Relaxed point defects in Sc3IrGe2Ga3 (Pm)

Each is one defect in a periodic cell, named by the atoms that it adds and removes. Nearby atoms may have rearranged, and its site needn't be the most stable one. Unless it was free, the lattice is the bulk crystal's, which may come from another functional.

One interstitial H atom (Ga6Ge4HIr2Sc6), relaxed in r2SCAN with the lattice free:
19
Lattice="-3.3594 0 5.8137 3.3594 8.0581 -5.8137 -10.0627 -12.0872 5.8226" pbc="T T T"
H 0.016 4.071 -3.811
Ga 0.77 2.055 -1.379
Ga 0.77 6.087 -1.379
Sc -3.937 0.042 0.031
Ir -6.655 -3.987 0.12
Ga -1.619 2.047 0.092
Ge -5.818 -1.964 1.467
Ga -3.322 -1.861 2
Ga -3.322 1.944 2
Sc -8.045 -3.987 2.476
Sc -4.701 -3.987 3.523
Sc -4.714 0.042 3.551
Ge -6.701 -6.002 3.949
Ge -6.701 -1.972 3.949
Ir -10.039 -8.016 5.919
Sc -7.279 -3.987 5.865
Ga -4.978 -1.963 5.905
Ge -9.178 -6.01 7.281
Sc -11.429 -8.016 8.276
